Relaxed crystal structures

LiSr2AuP2 (P-6m2), relaxed in r2SCAN+rVV10:
{"group": "P-6m2", "cell": {"a": 4.339, "c": 8.238}, "sites": [["Sr", "2g", 0, 0, 0.2529], ["Au", "1c", "1/3", "2/3", 0], ["P", "1e", "2/3", "1/3", 0], ["Li", "1f", "2/3", "1/3", 0.5], ["P", "1d", "1/3", "2/3", 0.5]]}

LiBa2AuP2 (P-6m2), relaxed in r2SCAN+rVV10:
{"group": "P-6m2", "cell": {"a": 4.441, "c": 8.872}, "sites": [["Ba", "2g", 0, 0, 0.252], ["Au", "1c", "1/3", "2/3", 0], ["P", "1e", "2/3", "1/3", 0], ["Li", "1f", "2/3", "1/3", 0.5], ["P", "1d", "1/3", "2/3", 0.5]]}

LiCa2AuP2 (P-6m2), relaxed in r2SCAN+rVV10:
{"group": "P-6m2", "cell": {"a": 4.244, "c": 7.642}, "sites": [["Ca", "2g", 0, 0, 0.2538], ["Au", "1c", "1/3", "2/3", 0], ["P", "1e", "2/3", "1/3", 0], ["Li", "1f", "2/3", "1/3", 0.5], ["P", "1d", "1/3", "2/3", 0.5]]}

Ba3Ag2AuP3 (Cmcm), relaxed in r2SCAN+rVV10:
{"group": "Cmcm", "cell": {"a": 13.368, "b": 7.719, "c": 8.921}, "sites": [["Ba", "4a", 0, 0, 0], ["Ba", "8e", 0.3349, 0, 0], ["Au", "4c", 0, 0.333, 0.25], ["Ag", "8g", 0.3331, 0.3335, 0.25], ["P", "4c", 0, 0.6645, 0.25], ["P", "8g", 0.3345, 0.6678, 0.25]]}

Sr2AgAuP2 (Pmma), relaxed in r2SCAN:
{"group": "Pmma", "cell": {"a": 8.413, "b": 4.374, "c": 7.568}, "sites": [["Sr", "2a", 0, 0, 0], ["Sr", "2d", 0, 0.5, 0.5], ["Au", "2e", 0.25, 0, 0.3322], ["P", "2e", 0.25, 0, 0.6659], ["Ag", "2f", 0.25, 0.5, 0.8331], ["P", "2f", 0.25, 0.5, 0.1681]]}

Sr2AgAuP2 (Pmma), relaxed in r2SCAN+rVV10:
{"group": "Pmma", "cell": {"a": 8.334, "b": 4.36, "c": 7.543}, "sites": [["Sr", "2a", 0, 0, 0], ["Sr", "2d", 0, 0.5, 0.5], ["Au", "2e", 0.25, 0, 0.3325], ["P", "2e", 0.25, 0, 0.6659], ["Ag", "2f", 0.25, 0.5, 0.8331], ["P", "2f", 0.25, 0.5, 0.1679]]}

LiSr2AuP2 (Pmma), relaxed in r2SCAN+rVV10:
{"group": "Pmma", "cell": {"a": 8.253, "b": 4.341, "c": 7.474}, "sites": [["Sr", "2a", 0, 0, 0], ["Sr", "2d", 0, 0.5, 0.5], ["Au", "2e", 0.25, 0, 0.3327], ["P", "2e", 0.25, 0, 0.6741], ["Li", "2f", 0.25, 0.5, 0.8297], ["P", "2f", 0.25, 0.5, 0.161]]}

LiSr2AuP2 (P-6m2), relaxed in r2SCAN+rVV10:
{"group": "P-6m2", "cell": {"a": 4.287, "c": 8.517}, "sites": [["Sr", "2g", 0, 0, 0.2549], ["Au", "1c", "1/3", "2/3", 0], ["P", "1e", "2/3", "1/3", 0], ["Li", "1d", "1/3", "2/3", 0.5], ["P", "1f", "2/3", "1/3", 0.5]]}
